Relaxed point defects in InSiTe3 (P-31m)

Each is one defect in a periodic cell, named by the atoms that it adds and removes. Nearby atoms may have rearranged, and its site needn't be the most stable one. Unless it was free, the lattice is the bulk crystal's, which may come from another functional.

One interstitial Ge atom (GeIn10Si10Te30, charge +4), loosely relaxed in r2SCAN+rVV10:
51
Lattice="-3.5382 -6.1283 7.2124 -10.6146 6.1283 0 -10.6146 -6.1283 -7.2124" pbc="T T T"
Si -10.817 -6.394 -5.87
Te -15.311 -2.18 -5.349
Te -11.807 -4.134 -5.194
Te -18.992 0.011 -5.152
Te -12.933 -5.888 -2.18
Te -19.977 -2.037 -2.029
Te -9.524 -0.036 -1.959
Te -16.53 -4.046 -1.924
Te -9.424 -4.02 -1.872
Te -5.868 -2.073 -1.871
Te -12.973 -2.021 -1.939
Te -16.526 0.071 -1.948
Te -12.943 2.101 -1.868
Te -20.227 -6.04 -1.75
Te -13.035 -10.194 -1.585
Si -17.756 -6.118 -1.211
Si -10.604 -6.143 -1.246
Si -7.142 -0.012 -1.179
Si -14.15 0.037 -1.135
In -14.528 -7.796 -0.935
In -7.08 -4.051 -0.006
In -14.102 -4 -0.047
In -10.658 -2.014 -0.022
In -17.459 -1.905 -0.043
In -10.627 1.943 -0.023
In -7.086 3.996 -0.035
In -20.331 -3.854 0.111
In -3.59 -2.136 0.08
Ge -12.885 -9.96 1.1
Si -17.519 -6.338 1.093
Si -10.594 -6.087 1.07
Si -7.1 0.009 1.133
Si -14.141 -0.019 1.178
Te -15.024 -6.513 1.574
Te -8.201 -6.157 1.842
Te -11.83 -4.093 1.894
Te -15.307 -2.12 1.934
Te -8.345 -2.045 1.882
Te -11.755 -0.046 1.94
Te -4.689 -0.036 1.882
Te -8.311 2.099 1.879
Te -4.79 -4.119 1.968
Te -11.922 3.794 2.033
Te -18.445 -4.253 2.14
Te -11.194 -8.318 2.21
Te -6.268 -2.11 4.943
Te -9.531 -4.07 5.203
Te -13.007 -2.047 5.344
Te -6.029 -6.167 5.358
Si -14.318 -0.119 6.226
In -7.255 -4.147 7.102

One interstitial Ge atom (GeIn10Si10Te30), relaxed in r2SCAN+rVV10:
51
Lattice="-3.5382 -6.1283 7.2124 -10.6146 6.1283 0 -10.6146 -6.1283 -7.2124" pbc="T T T"
Si -10.587 -6.081 -6.039
Te -11.789 -4.01 -5.316
Te -15.343 -2.103 -5.317
Te -18.784 -0.056 -5.323
Ge -7.125 -4.037 -3.593
Te -13.002 -10.161 -1.963
Te -16.598 -8.227 -1.981
Te -20.099 -6.142 -2.004
Te -20.007 -2.067 -1.993
Te -12.992 -6.1 -1.884
Te -16.492 -4.063 -1.941
Te -9.498 -4.017 -1.899
Te -5.792 -2.07 -1.87
Te -12.94 -2.038 -1.892
Te -16.524 -0.054 -1.944
Te -9.493 -0.021 -1.918
Te -12.951 2.121 -1.895
Si -17.729 -6.116 -1.205
Si -7.115 -0.036 -1.162
Si -14.128 0.052 -1.155
Si -10.584 -6.178 -1.148
In -14.293 -8.194 -0.162
In -21.213 -4.1 -0.126
In -14.137 -4.06 -0.008
In -17.724 -2.046 -0.014
In -3.56 2.022 0.014
In -10.562 2.064 -0.026
In -7.01 -4.098 0.148
In -10.639 -1.98 0.089
In -3.465 -2.055 0.159
Si -17.706 -6.183 1.112
Si -10.539 -6.133 1.175
Si -14.156 0.007 1.163
Si -7.081 -0.03 1.158
Te -15.286 -6.159 1.813
Te -11.861 -8.185 1.853
Te -18.818 -4.062 1.929
Te -11.798 -4.088 1.926
Te -15.304 -2.087 1.906
Te -11.756 0.046 1.91
Te -4.698 0.002 1.95
Te -8.252 2.066 1.875
Te -8.188 -6.207 1.989
Te -4.668 -4.058 2.028
Te -8.301 -2.07 1.957
Te -11.715 4.076 1.956
Te -9.426 -4.128 5.248
Te -13.003 -2.059 5.234
Te -5.944 -6.138 5.373
Si -14.143 0.011 6.068
In -10.599 -2.102 7.075

One interstitial Ge atom (GeIn10Si10Te30, charge +3, atomic moments summing to 0.6 μB), loosely relaxed in r2SCAN+rVV10:
51
Lattice="-3.5382 -6.1283 7.2124 -10.6146 6.1283 0 -10.6146 -6.1283 -7.2124" pbc="T T T"
Si -10.82 -6.369 -5.862
Te -15.341 -2.127 -5.362
Te -12.036 -4.221 -5.206
Te -18.985 0.047 -5.16
Te -12.917 -5.931 -2.136
Te -16.494 -4.074 -1.953
Te -19.95 -2.075 -1.985
Te -12.967 -2.04 -1.954
Te -16.516 0.041 -1.962
Te -9.51 -0.033 -1.958
Te -20.193 -6.104 -1.856
Te -9.425 -4.044 -1.909
Te -5.809 -2.06 -1.852
Te -12.939 2.091 -1.881
Te -12.964 -10.165 -1.505
Si -17.747 -6.133 -1.256
Si -10.576 -6.168 -1.219
Si -14.141 0.024 -1.154
Si -7.13 -0.023 -1.165
In -14.509 -7.819 -0.86
In -17.53 -1.97 -0.068
In -10.646 -2.04 -0.052
In -7.034 -4.061 -0.039
In -14.103 -4.011 -0.039
In -10.622 1.949 -0.019
In -7.106 4.034 -0.017
In -20.622 -3.988 0.062
In -3.543 -2.114 0.097
Si -17.546 -6.297 1.053
Si -10.538 -6.064 1.094
Si -7.108 0.001 1.146
Si -14.127 -0.023 1.159
Ge -13.009 -9.836 1.288
Te -15.064 -6.469 1.605
Te -8.13 -6.095 1.816
Te -8.319 -2.079 1.849
Te -11.805 -4.07 1.882
Te -15.311 -2.116 1.901
Te -11.738 -0.066 1.91
Te -4.705 -0.019 1.898
Te -8.311 2.088 1.895
Te -18.533 -4.192 2.003
Te -4.739 -4.113 1.957
Te -11.883 3.789 2.046
Te -11.12 -8.226 2.279
Te -6.215 -2.141 4.963
Te -9.543 -4.073 5.226
Te -5.994 -6.163 5.345
Te -13.002 -2.019 5.353
Si -14.29 -0.077 6.246
In -7.258 -4.151 7.101

One interstitial Ge atom (GeIn20Si20Te60, charge +2), relaxed in r2SCAN+rVV10:
101
Lattice="10.6146 -6.1283 -7.2124 7.0764 12.2567 -7.2124 14.1528 0 7.2124" pbc="T T T"
Si 17.685 6.155 -13.242
Te 20.123 6.1 -12.571
Te 16.523 4.067 -12.493
Te 11.873 8.132 -9.155
Te 15.356 2.063 -9.097
Te 11.828 4.017 -9.119
Te 18.943 4.038 -9.111
Te 15.324 6.12 -9.132
Te 22.357 6.11 -9.041
Te 18.872 8.252 -9.038
Si 10.621 6.095 -8.384
Si 17.719 6.094 -8.394
Si 24.793 6.151 -8.362
Si 14.154 -0.01 -8.344
In 10.48 -2.058 -7.342
In 10.71 10.1 -7.309
In 24.788 2.05 -7.195
In 10.617 2.053 -7.22
In 17.688 2.055 -7.208
In 14.16 4.076 -7.223
In 28.327 4.064 -7.179
In 14.187 8.139 -7.209
In 21.19 4.002 -7.12
In 21.239 8.185 -7.063
Si 10.64 6.125 -6.071
Si 17.709 6.132 -6.077
Si 14.195 0.012 -6.027
Si 21.238 0.002 -6.044
Si 24.777 6.129 -6.048
Te 16.5 -4.01 -5.362
Te 12.911 -2.066 -5.372
Te 9.448 8.225 -5.35
Te 9.432 -4.013 -5.313
Te 20 -2.059 -5.326
Te 9.526 -0.018 -5.347
Te 16.586 -0.012 -5.301
Te 23.636 0.004 -5.297
Te 19.992 2.042 -5.267
Te 12.966 2.075 -5.308
Te 27.113 2.078 -5.296
Te 9.431 4.061 -5.322
Te 16.497 4.064 -5.327
Te 23.578 4.056 -5.305
Te 5.952 6.128 -5.308
Te 13.04 6.118 -5.323
Te 20.094 6.095 -5.284
Te 27.181 6.119 -5.304
Te 16.501 8.202 -5.315
Te 23.609 8.22 -5.264
Te 12.937 10.15 -5.297
Ge 14.116 -4.033 -3.595
Te 18.88 -4.017 -1.867
Te 22.338 -2.095 -1.95
Te 4.707 -0.04 -1.913
Te 11.714 -0.001 -1.876
Te 25.911 -0.001 -1.892
Te 8.287 2.076 -1.874
Te 15.34 2.073 -1.883
Te 22.418 2.068 -1.9
Te 18.893 4.045 -1.871
Te 4.771 4.07 -1.916
Te 11.825 4.058 -1.888
Te 15.295 6.144 -1.884
Te 22.371 6.124 -1.9
Te 8.25 6.188 -1.932
Te 11.834 8.227 -1.857
Te 18.894 8.205 -1.875
Te 15.371 10.198 -1.882
Te 22.444 10.168 -1.876
Te 8.322 -2.068 -1.836
Te 15.389 -2.067 -1.835
Te 18.79 -0.017 -1.838
Si 14.111 0.017 -1.16
Si 7.09 0.006 -1.116
Si 21.207 0.007 -1.147
Si 10.636 6.143 -1.144
Si 17.694 6.129 -1.139
In 3.531 2.04 -0.134
In 7.123 4.19 -0.081
In 21.235 -4.114 0.014
In 10.616 2.086 0.019
In 17.688 2.066 0.026
In 14.159 4.106 0.01
In 21.241 4.083 0.005
In 21.232 8.162 0.011
In 10.574 -1.909 0.141
In 17.839 -2.053 0.15
Si 7.049 -0.03 1.2
Si 14.158 0.009 1.157
Si 21.265 0.012 1.165
Si 17.701 6.127 1.173
Te 12.938 -2.039 1.947
Te 16.555 0.007 1.911
Te 12.955 2.087 1.902
Te 20.048 2.078 1.907
Te 16.492 4.055 1.913
Te 20.136 -2.082 1.972
Te 9.432 0.077 1.985
Te 11.761 -0.011 5.34
Te 15.321 2.072 5.28
Si 14.164 -0.009 6.079

One interstitial Ge atom (GeIn20Si20Te60, charge +1, atomic moments summing to 0.5 μB), relaxed in r2SCAN+rVV10:
101
Lattice="10.6146 -6.1283 -7.2124 7.0764 12.2567 -7.2124 14.1528 0 7.2124" pbc="T T T"
Si 17.672 6.151 -13.252
Te 20.108 6.093 -12.565
Te 16.5 4.066 -12.514
Te 15.347 2.067 -9.102
Te 11.813 4.029 -9.121
Te 18.92 4.037 -9.12
Te 15.314 6.124 -9.133
Te 22.352 6.101 -9.054
Te 11.859 8.149 -9.146
Te 18.856 8.255 -9.045
Si 10.613 6.105 -8.378
Si 17.706 6.094 -8.394
Si 24.784 6.154 -8.369
Si 14.147 -0.005 -8.343
In 10.468 -2.061 -7.347
In 10.679 10.115 -7.287
In 24.784 2.044 -7.201
In 10.614 2.055 -7.216
In 17.677 2.054 -7.207
In 14.147 4.08 -7.223
In 14.176 8.146 -7.203
In 21.173 3.997 -7.129
In 21.238 8.178 -7.062
Si 10.624 6.124 -6.065
Si 17.699 6.129 -6.076
Si 24.767 6.123 -6.054
Si 14.188 0.015 -6.025
Si 21.232 -0.004 -6.045
Te 16.502 -4.005 -5.353
Te 12.9 -2.062 -5.366
Te 9.419 -4.022 -5.316
Te 19.998 -2.064 -5.323
Te 9.511 -0.022 -5.345
Te 16.574 -0.009 -5.292
Te 23.629 -0.001 -5.298
Te 19.99 2.035 -5.265
Te 12.96 2.075 -5.302
Te 27.109 2.076 -5.302
Te 23.569 4.048 -5.312
Te 9.419 4.056 -5.316
Te 16.487 4.063 -5.326
Te 5.941 6.134 -5.309
Te 13.022 6.12 -5.317
Te 20.081 6.092 -5.282
Te 27.167 6.117 -5.308
Te 9.429 8.213 -5.335
Te 16.494 8.193 -5.303
Te 23.605 8.208 -5.255
Te 12.929 10.155 -5.286
Ge 14.105 -4.025 -3.59
Te 22.327 -2.087 -1.958
Te 18.869 -4.015 -1.88
Te 4.701 -0.044 -1.918
Te 11.712 -0.005 -1.883
Te 25.906 0.002 -1.895
Te 8.285 2.069 -1.874
Te 15.341 2.07 -1.89
Te 22.417 2.072 -1.901
Te 18.881 4.046 -1.884
Te 4.758 4.078 -1.922
Te 11.811 4.056 -1.894
Te 15.29 6.137 -1.896
Te 22.367 6.129 -1.903
Te 8.243 6.181 -1.937
Te 11.823 8.223 -1.866
Te 18.886 8.205 -1.886
Te 15.349 10.199 -1.903
Te 22.428 10.177 -1.892
Te 8.305 -2.067 -1.839
Te 15.388 -2.06 -1.838
Te 18.791 -0.014 -1.849
Si 14.105 0.019 -1.158
Si 21.202 0.012 -1.151
Si 7.08 0.005 -1.115
Si 10.627 6.14 -1.146
Si 17.685 6.128 -1.148
In 3.54 2.041 -0.129
In 7.114 4.186 -0.079
In 21.227 -4.115 0.004
In 10.613 2.079 0.021
In 17.689 2.062 0.023
In 14.148 4.099 0.004
In 21.228 4.085 0.003
In 21.226 8.167 0.002
In 17.687 10.196 0.008
In 17.814 -2.052 0.144
In 10.561 -1.918 0.141
Si 7.04 -0.03 1.202
Si 14.151 0 1.159
Si 21.255 0.008 1.162
Si 17.694 6.127 1.164
Te 16.542 0.012 1.921
Te 12.952 2.078 1.904
Te 20.045 2.074 1.913
Te 16.485 4.054 1.905
Te 20.122 -2.085 1.964
Te 12.93 -2.046 1.954
Te 9.422 0.077 1.99
Te 11.757 -0.01 5.323
Te 15.324 2.075 5.276
Si 14.156 -0.004 6.069
